Relaxed structures: Fm-3m Al(100) on P4/nmm SnO(001)

9 cells of Al(100) on 5 of SnO(001), with [01-1] along [120]; the film is strained by +0.6% and +0.6% in the plane and −0.6% along its normal. The learned potential PET-MAD placed the film on the substrate, for up to three pairs of terminations. DFT then relaxed up to 6 Å on each side of the interface, with the rest of the substrate held and the rest of the film rigid, and the same atoms of each slab alone.

The interface (Al54O50Sn50), relaxed in r2SCAN+rVV10:
154
Lattice="3.7972 7.5945 0 -7.5945 3.7972 0 0 0 48" pbc="T T F"
Sn -3.802 1.901 6.934
Sn -0.005 1.901 6.934
Sn -3.802 5.698 6.934
Sn -0.005 5.698 6.934
Sn -3.802 9.496 6.934
O -0.006 0.004 8.095
O -1.905 1.902 8.096
O -3.803 3.801 8.095
O -0.006 3.801 8.095
O -5.702 5.699 8.096
O -1.905 5.699 8.096
O 1.892 5.699 8.096
O -3.803 7.598 8.095
O -0.006 7.598 8.095
O -1.905 9.496 8.096
Sn -5.7 3.8 9.248
Sn -1.903 3.8 9.248
Sn 1.894 3.8 9.248
Sn -1.903 7.598 9.248
Sn 1.894 7.598 9.248
Sn -3.797 1.899 11.839
Sn 0 1.899 11.839
Sn -3.797 5.696 11.839
Sn 0 5.696 11.839
Sn -3.797 9.493 11.839
O 0 0 12.991
O -1.899 1.899 12.991
O -3.797 3.797 12.991
O 0 3.797 12.991
O -5.696 5.696 12.991
O -1.899 5.696 12.991
O 1.899 5.696 12.991
O -3.797 7.594 12.991
O 0 7.594 12.991
O -1.899 9.493 12.991
Sn -5.696 3.797 14.143
Sn -1.899 3.797 14.143
Sn 1.899 3.797 14.143
Sn -1.899 7.594 14.143
Sn 1.899 7.594 14.143
Sn -3.797 1.899 16.61
Sn 0 1.899 16.61
Sn -3.797 5.696 16.61
Sn 0 5.696 16.61
Sn -3.797 9.493 16.61
O 0 0 17.762
O -1.899 1.899 17.762
O -3.797 3.797 17.762
O 0 3.797 17.762
O -5.696 5.696 17.762
O -1.899 5.696 17.762
O 1.899 5.696 17.762
O -3.797 7.594 17.762
O 0 7.594 17.762
O -1.899 9.493 17.762
Sn -5.696 3.797 18.913
Sn -1.899 3.797 18.913
Sn 1.899 3.797 18.913
Sn -1.899 7.594 18.913
Sn 1.899 7.594 18.913
Sn -3.797 1.899 21.381
Sn 0 1.899 21.381
Sn -3.797 5.696 21.381
Sn 0 5.696 21.381
Sn -3.797 9.493 21.381
O 0 0 22.532
O -1.899 1.899 22.532
O -3.797 3.797 22.532
O 0 3.797 22.532
O -5.696 5.696 22.532
O -1.899 5.696 22.532
O 1.899 5.696 22.532
O -3.797 7.594 22.532
O 0 7.594 22.532
O -1.899 9.493 22.532
Sn -5.696 3.797 23.684
Sn -1.899 3.797 23.684
Sn 1.899 3.797 23.684
Sn -1.899 7.594 23.684
Sn 1.899 7.594 23.684
Sn -3.783 1.894 26.231
Sn 0.004 1.908 26.231
Sn -3.8 5.681 26.229
Sn -0.01 5.699 26.229
Sn -3.794 9.492 26.241
O -1.898 1.886 27.365
O -7.587 3.793 27.403
O -3.806 3.797 27.362
O 0.012 3.795 27.363
O -5.694 5.694 27.397
O -1.896 5.704 27.361
O 1.903 5.7 27.402
O -3.802 7.596 27.4
O 0.001 7.592 27.398
O -1.9 9.485 27.401
Sn -5.657 3.773 28.511
Sn 1.863 3.815 28.499
Sn -1.917 7.555 28.505
Sn 1.922 7.629 28.505
Sn -1.9 3.801 28.651
Al -1.213 1.95 31.032
Al -3.794 3.127 31.028
Al -0.038 4.542 31.028
Al -2.628 5.706 31.024
Al -6.398 4.517 31.098
Al -5.037 6.951 31.101
Al 1.197 6.953 31.101
Al -1.236 8.313 31.098
Al -3.813 9.526 31.054
Al 0.609 2.594 32.998
Al -1.919 3.833 32.956
Al -4.446 5.072 32.997
Al 1.873 5.091 32.978
Al -0.681 6.361 32.996
Al -3.173 7.623 32.978
Al 3.136 7.637 32.979
Al 0.638 8.901 33
Al -1.911 10.173 32.978
Al -1.281 1.942 34.919
Al -3.81 3.197 34.92
Al -6.354 4.47 34.91
Al -0.027 4.471 34.919
Al -2.556 5.725 34.919
Al -5.077 6.995 34.909
Al 1.242 6.993 34.909
Al -1.283 8.269 34.91
Al -3.816 9.529 34.904
Al 0.613 2.568 36.937
Al -1.918 3.834 36.937
Al -4.45 5.1 36.937
Al 1.879 5.1 36.937
Al -0.653 6.365 36.937
Al -3.184 7.631 36.937
Al 3.145 7.631 36.937
Al 0.613 8.897 36.937
Al -1.918 10.163 36.937
Al -1.285 1.936 38.941
Al -3.817 3.201 38.941
Al -6.348 4.467 38.941
Al -0.02 4.467 38.941
Al -2.551 5.733 38.941
Al -5.083 6.998 38.941
Al 1.246 6.998 38.941
Al -1.285 8.264 38.941
Al -3.817 9.53 38.941
Al 0.614 2.567 40.961
Al -1.917 3.832 40.961
Al -4.449 5.098 40.961
Al 1.88 5.098 40.961
Al -0.652 6.364 40.961
Al -3.183 7.63 40.961
Al 3.146 7.63 40.961
Al 0.614 8.895 40.961
Al -1.917 10.161 40.961

The strained slab of Fm-3m Al(100) alone (Al54), relaxed in r2SCAN+rVV10:
54
Lattice="3.7972 7.5945 0 -7.5945 3.7972 0 0 0 24" pbc="T T F"
Al -1.284 1.936 7.117
Al -3.816 3.202 7.117
Al -6.348 4.468 7.117
Al -0.019 4.468 7.117
Al -2.55 5.733 7.117
Al -5.082 6.999 7.117
Al 1.247 6.999 7.117
Al -1.284 8.265 7.117
Al -3.816 9.53 7.117
Al 0.614 2.569 9.059
Al -1.918 3.835 9.059
Al -4.449 5.1 9.059
Al 1.88 5.1 9.059
Al -0.652 6.366 9.059
Al -3.183 7.632 9.059
Al 3.146 7.632 9.059
Al 0.614 8.898 9.059
Al -1.917 10.163 9.059
Al -1.285 1.936 10.968
Al -3.816 3.202 10.968
Al -6.348 4.468 10.968
Al -0.019 4.468 10.968
Al -2.55 5.733 10.968
Al -5.082 6.999 10.968
Al 1.247 6.999 10.968
Al -1.285 8.265 10.968
Al -3.816 9.53 10.968
Al 0.614 2.569 13.005
Al -1.918 3.835 13.005
Al -4.449 5.1 13.005
Al 1.879 5.1 13.005
Al -0.652 6.366 13.005
Al -3.184 7.632 13.005
Al 3.145 7.632 13.005
Al 0.614 8.898 13.005
Al -1.918 10.163 13.005
Al -1.285 1.936 15.009
Al -3.816 3.202 15.009
Al -6.348 4.468 15.009
Al -0.019 4.468 15.009
Al -2.551 5.734 15.009
Al -5.082 6.999 15.009
Al 1.246 6.999 15.009
Al -1.285 8.265 15.009
Al -3.817 9.531 15.009
Al 0.614 2.567 17.029
Al -1.917 3.833 17.029
Al -4.449 5.099 17.029
Al 1.88 5.099 17.029
Al -0.651 6.364 17.029
Al -3.183 7.63 17.029
Al 3.146 7.63 17.029
Al 0.614 8.896 17.029
Al -1.917 10.162 17.029
